Relaxed structures: P63/mmc Nb4AlC3(0001) on P63mc MgTe(11-20)

14 cells of Nb4AlC3(0001) on 2 of MgTe(11-20), with [5-4-10] along [1-100]; the film is strained by +3.5% and −4.9% in the plane and +0.9% along its normal. The learned potential PET-MAD placed the film on the substrate, for up to three pairs of terminations. DFT then relaxed up to 6 Å on each side of the interface, with the rest of the substrate held and the rest of the film rigid, and the same atoms of each slab alone.

The interface (14 Al, 42 C, 32 Mg, 56 Nb and 32 Te atoms), relaxed in r2SCAN+rVV10:
176
Lattice="0 7.8884 0 -14.8723 0 0 0 0 43.2" pbc="T T F"
Te -10.298 1.471 7.31
Te -2.862 1.471 7.31
Te -14.012 6.427 7.313
Te -6.576 6.427 7.313
Mg -7.759 0.871 8.031
Mg -0.322 0.871 8.031
Mg -11.473 7.025 8.033
Mg -4.037 7.025 8.033
Mg -11.101 2.609 9.695
Mg -3.665 2.609 9.695
Mg -14.816 5.284 9.693
Mg -7.38 5.284 9.693
Te -13.922 2.617 9.767
Te -6.485 2.617 9.767
Te -10.201 5.275 9.764
Te -2.765 5.275 9.764
Mg -14.852 1.315 12.043
Te -10.208 1.315 12.043
Mg -7.416 1.315 12.043
Te -2.772 1.315 12.043
Te -13.926 6.574 12.043
Mg -11.134 6.574 12.043
Te -6.49 6.574 12.043
Mg -3.698 6.574 12.043
Te -13.926 2.63 14.32
Mg -11.134 2.63 14.32
Te -6.49 2.63 14.32
Mg -3.698 2.63 14.32
Mg -14.852 5.259 14.32
Te -10.208 5.259 14.32
Mg -7.416 5.259 14.32
Te -2.772 5.259 14.32
Mg -14.852 1.315 16.597
Te -10.208 1.315 16.597
Mg -7.416 1.315 16.597
Te -2.772 1.315 16.597
Te -13.926 6.574 16.597
Mg -11.134 6.574 16.597
Te -6.49 6.574 16.597
Mg -3.698 6.574 16.597
Mg -11.163 2.693 18.818
Mg -3.755 2.655 18.828
Mg -7.479 5.133 18.765
Te -13.936 2.701 18.867
Te -2.76 5.237 18.875
Mg -14.835 5.348 18.934
Te -10.253 5.308 18.894
Te -6.529 2.524 18.957
Te -2.709 1.188 20.926
Te -6.635 6.388 21.045
Mg -14.821 1.384 21.14
Te -10.152 1.489 21.09
Mg -3.87 6.549 21.057
Te -13.866 6.661 21.22
Mg -11.045 6.724 21.166
Mg -7.373 1.156 21.302
Mg -2.734 1.508 23.644
Mg -11.183 1.656 23.648
Mg -6.881 5.298 23.612
Mg -0.37 5.964 23.578
Te -5.979 1.758 23.702
Te -14.407 2.738 23.684
Te -3.515 5.525 23.669
Te -10.182 6.032 23.748
Nb -7.378 0.547 25.983
Nb -4.239 1.142 26.042
Nb -0.986 1.659 25.997
Nb -12.735 2.207 26.018
Nb -9.533 2.789 26.023
Nb -6.353 3.345 26.02
Nb -3.139 3.909 26.021
Nb -14.797 4.454 26.023
Nb -11.631 5.03 25.999
Nb -8.457 5.615 26.028
Nb -5.225 6.152 25.995
Nb -2.109 6.708 25.954
Nb -13.78 7.287 26.009
Nb -10.584 7.838 25.998
C -9.15 1.078 27.142
C -1.719 5.01 27.15
C -0.651 7.824 27.139
C -12.339 0.496 27.167
C -6.009 1.637 27.197
C -2.763 2.193 27.186
C -14.477 2.758 27.219
C -11.273 3.322 27.167
C -8.091 3.894 27.171
C -4.896 4.457 27.152
C -13.393 5.587 27.164
C -10.245 6.134 27.191
C -7.012 6.72 27.155
C -3.837 7.28 27.158
Nb -2.411 0.477 28.459
Nb -14.097 1.049 28.497
Nb -10.915 1.616 28.48
Nb -7.739 2.186 28.492
Nb -4.545 2.755 28.49
Nb -1.355 3.311 28.495
Nb -13.037 3.871 28.49
Nb -9.844 4.436 28.499
Nb -6.657 5.006 28.483
Nb -3.478 5.562 28.501
Nb -0.303 6.124 28.475
Nb -11.983 6.689 28.493
Nb -8.794 7.261 28.479
Nb -5.602 7.819 28.487
C -7.357 0.468 29.831
C -4.17 1.032 29.834
C -0.985 1.591 29.832
C -12.671 2.156 29.838
C -9.487 2.72 29.835
C -6.3 3.287 29.842
C -3.11 3.85 29.835
C -14.794 4.413 29.838
C -11.607 4.976 29.838
C -8.42 5.541 29.834
C -5.23 6.102 29.834
C -2.046 6.665 29.836
C -13.735 7.224 29.832
C -10.546 7.791 29.838
Nb -12.303 0.444 31.169
Nb -9.117 1.008 31.169
Nb -5.93 1.571 31.169
Nb -2.743 2.135 31.169
Nb -14.428 2.698 31.169
Nb -11.241 3.262 31.169
Nb -8.054 3.825 31.169
Nb -4.867 4.388 31.169
Nb -1.681 4.952 31.169
Nb -13.366 5.515 31.169
Nb -10.179 6.079 31.169
Nb -6.992 6.642 31.169
Nb -3.805 7.206 31.169
Nb -0.618 7.769 31.169
C -2.375 0.421 32.48
C -14.061 0.985 32.48
C -10.874 1.548 32.48
C -7.687 2.112 32.48
C -4.5 2.675 32.48
C -1.313 3.239 32.48
C -12.998 3.802 32.48
C -9.811 4.366 32.48
C -6.625 4.929 32.48
C -3.438 5.492 32.48
C -0.251 6.056 32.48
C -11.936 6.619 32.48
C -8.749 7.183 32.48
C -5.562 7.746 32.48
Nb -7.319 0.401 33.669
Nb -4.132 0.965 33.669
Nb -0.945 1.528 33.669
Nb -12.63 2.092 33.669
Nb -9.443 2.655 33.669
Nb -6.256 3.219 33.669
Nb -3.069 3.782 33.669
Nb -14.755 4.345 33.669
Nb -11.568 4.909 33.669
Nb -8.381 5.472 33.669
Nb -5.194 6.036 33.669
Nb -2.007 6.599 33.669
Nb -13.692 7.163 33.669
Nb -10.505 7.726 33.669
Al -12.252 0.364 35.889
Al -9.065 0.927 35.889
Al -5.878 1.491 35.889
Al -2.691 2.054 35.889
Al -14.376 2.618 35.889
Al -11.189 3.181 35.889
Al -8.002 3.745 35.889
Al -4.815 4.308 35.889
Al -1.629 4.872 35.889
Al -13.314 5.435 35.889
Al -10.127 5.999 35.889
Al -6.94 6.562 35.889
Al -3.753 7.125 35.889
Al -0.566 7.689 35.889

The strained slab of P63/mmc Nb4AlC3(0001) alone (14 Al, 42 C and 56 Nb atoms), relaxed in r2SCAN+rVV10:
112
Lattice="0 7.8884 0 -14.8723 0 0 0 0 23.04" pbc="T T F"
Nb -7.411 0.555 6.603
Nb -4.224 1.119 6.603
Nb -1.037 1.682 6.603
Nb -12.722 2.245 6.603
Nb -9.535 2.809 6.603
Nb -6.349 3.372 6.603
Nb -3.162 3.936 6.603
Nb -14.847 4.499 6.603
Nb -11.66 5.063 6.603
Nb -8.473 5.626 6.603
Nb -5.286 6.189 6.603
Nb -2.099 6.753 6.603
Nb -13.785 7.316 6.603
Nb -10.598 7.88 6.603
C -12.356 0.529 7.734
C -9.169 1.092 7.734
C -5.982 1.656 7.734
C -2.795 2.219 7.734
C -14.481 2.783 7.734
C -11.294 3.346 7.734
C -8.107 3.91 7.734
C -4.92 4.473 7.734
C -1.733 5.037 7.734
C -13.418 5.6 7.734
C -10.232 6.163 7.734
C -7.045 6.727 7.734
C -3.858 7.29 7.734
C -0.671 7.854 7.734
Nb -2.434 0.507 9.065
Nb -14.119 1.07 9.065
Nb -10.932 1.634 9.065
Nb -7.745 2.197 9.065
Nb -4.558 2.76 9.065
Nb -1.371 3.324 9.065
Nb -13.057 3.888 9.065
Nb -9.87 4.451 9.065
Nb -6.683 5.014 9.065
Nb -3.496 5.578 9.065
Nb -0.308 6.141 9.065
Nb -11.994 6.705 9.065
Nb -8.807 7.268 9.065
Nb -5.62 7.832 9.065
C -7.374 0.484 10.412
C -4.188 1.048 10.412
C -1.001 1.611 10.412
C -12.686 2.175 10.412
C -9.499 2.738 10.412
C -6.312 3.302 10.412
C -3.125 3.865 10.412
C -14.811 4.428 10.412
C -11.624 4.992 10.412
C -8.437 5.555 10.412
C -5.25 6.119 10.412
C -2.063 6.682 10.412
C -13.748 7.246 10.412
C -10.561 7.809 10.412
Nb -12.318 0.462 11.741
Nb -9.131 1.025 11.741
Nb -5.944 1.589 11.741
Nb -2.757 2.152 11.741
Nb -14.443 2.716 11.741
Nb -11.256 3.279 11.741
Nb -8.069 3.842 11.741
Nb -4.882 4.406 11.741
Nb -1.695 4.969 11.741
Nb -13.381 5.533 11.741
Nb -10.194 6.096 11.741
Nb -7.007 6.66 11.741
Nb -3.82 7.223 11.741
Nb -0.633 7.787 11.741
C -2.39 0.439 13.052
C -14.075 1.002 13.052
C -10.888 1.566 13.052
C -7.701 2.129 13.052
C -4.514 2.693 13.052
C -1.328 3.256 13.052
C -13.013 3.82 13.052
C -9.826 4.383 13.052
C -6.639 4.946 13.052
C -3.452 5.51 13.052
C -0.265 6.073 13.052
C -11.951 6.637 13.052
C -8.764 7.2 13.052
C -5.577 7.764 13.052
Nb -7.333 0.419 14.241
Nb -4.146 0.982 14.241
Nb -0.959 1.546 14.241
Nb -12.645 2.109 14.241
Nb -9.458 2.672 14.241
Nb -6.271 3.236 14.241
Nb -3.084 3.799 14.241
Nb -14.769 4.363 14.241
Nb -11.582 4.926 14.241
Nb -8.396 5.49 14.241
Nb -5.209 6.053 14.241
Nb -2.022 6.617 14.241
Nb -13.707 7.18 14.241
Nb -10.52 7.744 14.241
Al -12.266 0.381 16.462
Al -9.079 0.945 16.462
Al -5.892 1.508 16.462
Al -2.705 2.072 16.462
Al -14.391 2.635 16.462
Al -11.204 3.199 16.462
Al -8.017 3.762 16.462
Al -4.83 4.326 16.462
Al -1.643 4.889 16.462
Al -13.329 5.452 16.462
Al -10.142 6.016 16.462
Al -6.955 6.579 16.462
Al -3.768 7.143 16.462
Al -0.581 7.706 16.462

The interface (14 Al, 42 C, 32 Mg, 56 Nb and 32 Te atoms), relaxed in r2SCAN+rVV10:
176
Lattice="0 7.8884 0 -14.8723 0 0 0 0 43.2" pbc="T T F"
Te -10.298 1.471 7.355
Te -2.862 1.471 7.355
Te -14.012 6.427 7.359
Te -6.576 6.427 7.359
Mg -7.759 0.871 8.076
Mg -0.322 0.871 8.076
Mg -11.473 7.025 8.079
Mg -4.037 7.025 8.079
Mg -11.101 2.609 9.741
Mg -3.665 2.609 9.741
Mg -14.816 5.284 9.739
Mg -7.38 5.284 9.739
Te -13.922 2.617 9.812
Te -6.485 2.617 9.812
Te -10.201 5.275 9.809
Te -2.765 5.275 9.809
Mg -14.852 1.315 12.088
Te -10.208 1.315 12.088
Mg -7.416 1.315 12.088
Te -2.772 1.315 12.088
Te -13.926 6.574 12.088
Mg -11.134 6.574 12.088
Te -6.49 6.574 12.088
Mg -3.698 6.574 12.088
Te -13.926 2.63 14.366
Mg -11.134 2.63 14.366
Te -6.49 2.63 14.366
Mg -3.698 2.63 14.366
Mg -14.852 5.259 14.366
Te -10.208 5.259 14.366
Mg -7.416 5.259 14.366
Te -2.772 5.259 14.366
Mg -14.852 1.315 16.643
Te -10.208 1.315 16.643
Mg -7.416 1.315 16.643
Te -2.772 1.315 16.643
Te -13.926 6.574 16.643
Mg -11.134 6.574 16.643
Te -6.49 6.574 16.643
Mg -3.698 6.574 16.643
Mg -0.039 5.176 18.839
Te -6.544 2.624 18.945
Mg -3.77 2.63 18.865
Mg -11.127 2.7 18.893
Te -2.821 5.233 18.93
Te -10.177 5.322 18.935
Mg -7.39 5.275 18.935
Te -13.923 2.579 18.958
Te -2.809 1.19 21.024
Te -13.867 6.488 21.032
Mg -0.069 1.134 21.132
Mg -11.136 6.787 21.1
Te -10.214 1.509 21.233
Te -6.494 6.593 21.219
Mg -7.415 1.329 21.273
Mg -3.706 6.478 21.292
Te -2.323 5.096 23.296
Mg -3.48 2.461 23.359
Te -6.338 2.794 23.407
Mg -14.344 5.189 23.444
Te -10.391 5.606 23.532
Mg -11.027 2.736 23.612
Mg -7.464 5.481 23.586
Te -14.123 2.143 23.663
Al -9.886 1.753 25.945
Al -2.676 5.522 25.935
Al -1.371 0.435 26.037
Al -12.99 1.086 26.018
Al -6.729 2.151 26.003
Al -5.605 5.17 26.026
Al -13.986 6.046 25.991
Al -4.555 7.7 26.026
Al -3.375 2.401 26.064
Al -0.163 3.272 26.091
Al -11.931 3.755 26.121
Al -8.722 4.345 26.087
Al -10.895 6.548 26.059
Al -7.653 6.994 26.054
Nb -11.286 0.492 28.213
Nb -8.101 1.044 28.212
Nb -4.918 1.583 28.243
Nb -7.018 3.869 28.243
Nb -3.847 4.409 28.213
Nb -0.671 4.997 28.207
Nb -2.798 7.237 28.235
Nb -14.471 7.804 28.222
Nb -1.702 2.158 28.262
Nb -13.401 2.724 28.268
Nb -10.207 3.3 28.301
Nb -12.347 5.548 28.261
Nb -9.167 6.111 28.26
Nb -5.977 6.677 28.325
C -5.271 3.309 29.44
C -2.087 3.881 29.431
C -1.022 6.695 29.437
C -12.712 7.264 29.442
C -9.528 7.833 29.44
C -6.351 0.509 29.462
C -3.149 1.052 29.457
C -14.825 1.618 29.46
C -11.639 2.179 29.468
C -8.444 2.745 29.453
C -13.785 4.445 29.45
C -10.587 5.014 29.469
C -7.407 5.561 29.474
C -4.198 6.119 29.46
Nb -6.702 2.198 30.746
Nb -3.509 2.767 30.742
Nb -2.452 5.577 30.744
Nb -14.138 6.148 30.746
Nb -10.95 6.714 30.748
Nb -1.382 0.511 30.755
Nb -13.068 1.07 30.758
Nb -9.881 1.636 30.76
Nb -0.321 3.333 30.752
Nb -12.008 3.895 30.764
Nb -8.808 4.458 30.766
Nb -5.628 5.013 30.767
Nb -7.763 7.28 30.755
Nb -4.562 7.837 30.771
C -11.315 0.535 32.101
C -8.128 1.099 32.101
C -4.942 1.662 32.101
C -1.755 2.226 32.101
C -13.44 2.789 32.101
C -10.253 3.353 32.101
C -7.066 3.916 32.101
C -3.879 4.479 32.101
C -0.692 5.043 32.101
C -12.378 5.606 32.101
C -9.191 6.17 32.101
C -6.004 6.733 32.101
C -2.817 7.297 32.101
C -14.502 7.86 32.101
Nb -9.562 0.002 33.404
Nb -6.375 0.565 33.404
Nb -3.188 1.128 33.404
Nb -0.001 1.692 33.404
Nb -11.687 2.255 33.404
Nb -8.5 2.819 33.404
Nb -5.313 3.382 33.404
Nb -2.126 3.946 33.404
Nb -13.811 4.509 33.404
Nb -10.624 5.073 33.404
Nb -7.437 5.636 33.404
Nb -4.25 6.199 33.404
Nb -1.064 6.763 33.404
Nb -12.749 7.326 33.404
C -4.611 0.013 34.788
C -1.424 0.576 34.788
C -13.11 1.14 34.788
C -9.923 1.703 34.788
C -6.736 2.267 34.788
C -3.549 2.83 34.788
C -0.362 3.393 34.788
C -12.047 3.957 34.788
C -8.86 4.52 34.788
C -5.673 5.084 34.788
C -2.487 5.647 34.788
C -14.172 6.211 34.788
C -10.985 6.774 34.788
C -7.798 7.338 34.788
Nb -14.539 0.035 35.911
Nb -11.352 0.598 35.911
Nb -8.165 1.162 35.911
Nb -4.978 1.725 35.911
Nb -1.791 2.288 35.911
Nb -13.476 2.852 35.911
Nb -10.289 3.415 35.911
Nb -7.102 3.979 35.911
Nb -3.915 4.542 35.911
Nb -0.729 5.106 35.911
Nb -12.414 5.669 35.911
Nb -9.227 6.233 35.911
Nb -6.04 6.796 35.911
Nb -2.853 7.36 35.911

The strained slab of P63/mmc Nb4AlC3(0001) alone (14 Al, 42 C and 56 Nb atoms), relaxed in r2SCAN+rVV10:
112
Lattice="0 7.8884 0 -14.8723 0 0 0 0 23.04" pbc="T T F"
Al -1.349 0.436 6.546
Al -13.033 0.999 6.546
Al -9.847 1.563 6.546
Al -6.66 2.126 6.546
Al -3.473 2.689 6.546
Al -0.286 3.253 6.546
Al -11.972 3.816 6.546
Al -8.785 4.38 6.547
Al -5.598 4.943 6.546
Al -2.411 5.507 6.547
Al -14.096 6.07 6.546
Al -10.909 6.633 6.547
Al -7.723 7.197 6.547
Al -4.535 7.761 6.546
Nb -11.287 0.477 8.8
Nb -8.101 1.04 8.8
Nb -4.914 1.603 8.8
Nb -1.727 2.167 8.8
Nb -13.412 2.73 8.8
Nb -10.225 3.294 8.8
Nb -7.038 3.857 8.8
Nb -3.851 4.421 8.8
Nb -0.664 4.984 8.8
Nb -12.35 5.548 8.8
Nb -9.163 6.111 8.8
Nb -5.976 6.675 8.8
Nb -2.789 7.238 8.8
Nb -14.474 7.802 8.8
C -6.342 0.496 10.004
C -3.155 1.06 10.004
C -14.84 1.623 10.004
C -11.653 2.187 10.004
C -8.467 2.75 10.004
C -5.28 3.314 10.004
C -2.093 3.877 10.004
C -13.778 4.441 10.004
C -10.591 5.004 10.004
C -7.404 5.567 10.004
C -4.217 6.131 10.004
C -1.03 6.694 10.004
C -12.716 7.258 10.004
C -9.529 7.821 10.004
Nb -1.398 0.515 11.309
Nb -13.084 1.078 11.309
Nb -9.897 1.642 11.309
Nb -6.71 2.205 11.309
Nb -3.523 2.769 11.309
Nb -0.336 3.332 11.309
Nb -12.021 3.896 11.309
Nb -8.834 4.459 11.309
Nb -5.647 5.023 11.309
Nb -2.461 5.586 11.309
Nb -14.146 6.149 11.309
Nb -10.959 6.713 11.309
Nb -7.772 7.276 11.309
Nb -4.585 7.84 11.309
C -11.326 0.536 12.652
C -8.139 1.1 12.652
C -4.952 1.663 12.652
C -1.765 2.227 12.652
C -13.45 2.79 12.652
C -10.264 3.354 12.652
C -7.077 3.917 12.652
C -3.89 4.481 12.652
C -0.703 5.044 12.652
C -12.388 5.608 12.652
C -9.201 6.171 12.652
C -6.014 6.734 12.652
C -2.827 7.298 12.652
C -14.513 7.861 12.652
Nb -9.572 0.003 13.955
Nb -6.386 0.566 13.955
Nb -3.199 1.129 13.955
Nb -0.012 1.693 13.955
Nb -11.697 2.256 13.955
Nb -8.51 2.82 13.955
Nb -5.323 3.383 13.955
Nb -2.136 3.947 13.955
Nb -13.822 4.51 13.955
Nb -10.635 5.074 13.955
Nb -7.448 5.637 13.955
Nb -4.261 6.201 13.955
Nb -1.074 6.764 13.955
Nb -12.759 7.327 13.955
C -4.622 0.014 15.339
C -1.435 0.577 15.339
C -13.12 1.141 15.339
C -9.933 1.704 15.339
C -6.746 2.268 15.339
C -3.559 2.831 15.339
C -0.373 3.395 15.339
C -12.058 3.958 15.339
C -8.871 4.521 15.339
C -5.684 5.085 15.339
C -2.497 5.648 15.339
C -14.183 6.212 15.339
C -10.996 6.775 15.339
C -7.809 7.339 15.339
Nb -14.549 0.036 16.462
Nb -11.362 0.599 16.462
Nb -8.175 1.163 16.462
Nb -4.988 1.726 16.462
Nb -1.801 2.29 16.462
Nb -13.487 2.853 16.462
Nb -10.3 3.417 16.462
Nb -7.113 3.98 16.462
Nb -3.926 4.543 16.462
Nb -0.739 5.107 16.462
Nb -12.424 5.67 16.462
Nb -9.238 6.234 16.462
Nb -6.051 6.797 16.462
Nb -2.864 7.361 16.462
